Relaxed structures from a DFT study of an extra O atom in amorphous Ta50Si20N30

They can include metastable forms, forms that only their symmetry keeps from distorting, and reference structures, such as a clean host or a free molecule. Many lattices were held, and may come from another functional. Learned potentials proposed many of the starting structures, and made any amorphous part.

A cell of the glass after its guest was taken out (33 N, 22 Si and 55 Ta atoms), relaxed in r2SCAN:
110
Lattice="11.1621 -0.0976 -0.174 -0.0972 11.5372 -0.1223 -0.1729 -0.1201 11.6231" pbc="T T T"
Ta 2.741 11.428 -0.001
Ta 9.18 1.996 0.131
N 6.843 5.218 0.418
N 5.425 7.918 0.368
Ta 3.43 8.676 0.499
Ta 6.322 3.134 0.566
N 4.203 4.106 0.682
Si 0.425 2.872 0.832
Ta 5.021 6.002 0.947
Si 9.822 4.658 0.985
N 9.174 0.082 1.054
N 2.949 6.75 1.277
Si 0.808 9.164 1.309
Ta 0.246 0.165 1.402
Ta 2.196 4.809 1.375
Ta 6.971 0.314 1.634
Ta 3.842 2.216 1.648
Ta 9.009 9.549 1.643
N 2.197 0.983 1.843
Si 4.57 10.49 1.975
Ta 10.41 6.996 2.051
N 8.297 7.684 2.174
Si 8.571 3.124 2.316
Ta 7.676 5.683 2.309
Ta 6.252 8.461 2.282
N 5.826 2.137 2.385
N 5.659 6.425 2.691
N 2.882 3.556 2.869
Ta 2.065 7.55 2.99
Ta 9.417 0.779 3.144
Ta 1.103 2.457 3.258
Ta 2.718 -0.027 3.604
N 0.395 0.432 3.62
Si 5.17 0.873 3.562
Si 0.278 5.135 3.603
N 9.208 10.121 3.63
Ta 0.088 9.855 3.723
Si 6.552 10.505 3.913
Ta 6.629 3.447 4.029
N 2.194 9.543 4.109
Ta 8.623 8.083 4.285
N 3.519 6.965 4.419
Ta 4.195 9.066 4.384
N 4.99 4.489 4.484
Ta 3.02 4.805 4.452
Ta 5.754 6.531 4.714
Si 0.093 7.46 4.67
Si 8.236 5.449 4.815
Ta 9.461 3.139 4.925
N 5.716 1.753 5.036
N 9.232 1.085 5.186
Si 2.759 1.889 5.266
Si 0.883 3.662 5.545
Ta 0.249 1.04 5.728
Ta 8.776 10.65 5.672
N -0.12 10.488 5.925
Si 6.787 8.896 6.035
Ta 4.747 0.018 6.054
Ta 10.584 5.679 6.09
Ta 2.43 7.253 6.247
Ta 1.989 10.154 6.205
Ta 4.749 3.272 6.278
Ta 7.325 1.653 6.408
Si 8.33 7.038 6.621
Ta 10.811 8.518 6.88
N 8.819 3.035 6.976
Ta 7.322 4.548 7.117
Si 4.739 5.854 7.132
Ta 4.58 8.685 7.311
N 3.189 -0.079 7.409
Ta 2.397 4.583 7.412
N 8.493 0.416 7.567
N 5.676 0.854 7.688
Ta 10.789 3.413 7.651
Ta 2.287 1.696 7.787
N 0.23 1.331 7.936
N 3.826 3.077 8.135
Ta 6.877 10.653 8.051
Ta 10.146 11.108 8.153
Si 0.951 6.628 8.337
N 0.722 9.935 8.421
Si 8.791 8.9 8.466
Ta 6.652 7.237 8.563
Ta 9.654 6.317 8.726
Ta 8.601 2.161 8.882
Ta 5.845 2.427 9.047
Ta 4.231 11.232 8.984
N 1.36 3.378 9.14
Ta 2.316 8.873 9.056
N 9.625 4.182 9.202
N 4.691 7.931 9.249
Si 5.532 4.98 9.316
Ta 3.352 6.358 9.382
N 9.707 0.761 9.972
Ta 0.52 1.563 10.129
Ta 3.269 3.635 10.128
Ta 7.897 4.835 10.311
Ta -0.196 9.375 10.376
N 7.497 2.792 10.542
Ta 5.683 9.163 10.523
N 3.557 9.873 10.475
Si 6.432 0.175 10.641
Ta 0.169 4.468 10.612
Si 8.104 8.023 10.586
Ta 8.559 10.622 10.627
N 2.155 5.234 10.847
N 0.707 11.259 10.851
Si 4.409 1.426 10.958
Si 9.813 6.642 11.229
Ta 1.182 6.998 11.311

A cell of the glass after its guest was taken out (33 N, 22 Si and 55 Ta atoms), relaxed in r2SCAN:
110
Lattice="11.1621 -0.0976 -0.174 -0.0972 11.5372 -0.1223 -0.1729 -0.1201 11.6231" pbc="T T T"
Ta 2.711 11.369 0.003
Ta 9.148 2.044 0.129
N 5.487 7.94 0.339
N 6.836 5.221 0.385
Ta 3.477 8.643 0.417
Ta 6.272 3.144 0.508
N 4.219 4.131 0.67
Si 0.386 2.897 0.927
Ta 5.037 6.032 0.918
Si 9.782 4.688 0.97
N 9.155 0.138 1.064
N 2.974 6.75 1.249
Ta 0.25 0.178 1.429
Ta 2.225 4.807 1.381
Si 0.968 9.241 1.371
Ta 6.978 0.362 1.612
Ta 3.813 2.243 1.61
Ta 9.057 9.636 1.698
N 2.205 0.984 1.821
Ta 10.468 7.06 1.947
Si 4.623 10.469 1.935
N 8.368 7.716 2.108
Ta 6.321 8.464 2.236
N 5.803 2.166 2.348
Si 8.551 3.163 2.336
Ta 7.668 5.752 2.277
N 5.665 6.437 2.677
N 2.931 3.548 2.919
Ta 2.11 7.538 2.972
Ta 9.471 0.83 3.149
Ta 1.195 2.436 3.31
Ta 2.68 11.436 3.39
Si 5.186 0.889 3.517
Si 0.277 5.128 3.571
N 0.447 0.425 3.659
N 9.292 10.153 3.681
Ta 0.179 9.844 3.807
Si 6.626 10.506 3.821
Ta 6.625 3.472 4.042
N 2.29 9.476 4.141
Ta 8.647 8.11 4.241
Ta 4.283 9.027 4.329
N 3.561 6.971 4.423
N 4.958 4.467 4.464
Ta 3.008 4.887 4.458
Si 0.08 7.412 4.589
Si 8.3 5.435 4.729
Ta 5.808 6.497 4.72
Ta 9.538 3.155 4.919
N 5.745 1.778 5.011
N 9.272 1.094 5.192
Si 2.813 1.476 5.469
Si 0.945 3.637 5.569
Ta 8.788 10.661 5.696
Ta 0.254 1.025 5.793
Ta 4.95 11.382 5.795
Si 6.774 8.948 5.969
N 0.035 10.517 5.995
Ta 10.576 5.687 6.062
Ta 4.722 3.25 6.249
Ta 2.437 7.357 6.222
Ta 2.35 10.411 6.236
Ta 7.354 1.664 6.394
Si 8.307 6.98 6.529
Ta 10.861 8.586 6.76
N 8.834 3.068 6.956
Ta 7.274 4.511 7.039
Si 4.656 5.853 7.079
Ta 4.599 8.696 7.305
Ta 2.387 4.578 7.449
N 8.524 0.442 7.579
N 5.666 0.773 7.65
Ta 10.845 3.363 7.662
N 0.173 1.346 7.968
Ta 2.292 1.534 7.994
Ta 6.918 10.662 8.033
N 3.801 3.042 8.126
N 2.266 11.084 8.198
Si 0.95 6.663 8.303
Si 8.749 8.849 8.337
Ta 10.096 11.158 8.264
Ta 6.693 7.162 8.489
Ta 9.634 6.323 8.664
N 0.193 9.665 8.722
Ta 8.603 2.237 8.877
Ta 4.234 11.187 8.892
Ta 5.791 2.404 8.995
Ta 2.111 9.152 8.953
N 1.378 3.392 9.153
N 9.629 4.215 9.17
Si 5.503 4.981 9.246
N 4.827 7.897 9.213
Ta 3.356 6.486 9.338
N 9.643 0.814 10.025
Ta 3.292 3.712 10.14
Ta 0.475 1.597 10.217
Ta 7.882 4.856 10.296
Ta 5.702 9.182 10.447
N 3.546 9.844 10.423
N 7.458 2.818 10.505
Si 8.105 8.022 10.5
Ta 10.732 9.184 10.5
Ta 0.163 4.459 10.635
Si 6.351 0.225 10.65
Ta 8.482 10.639 10.652
N 2.121 5.273 10.817
Si 4.268 1.418 10.863
N 0.657 11.248 10.87
Si 9.783 6.58 11.164
Ta 1.174 7.007 11.328
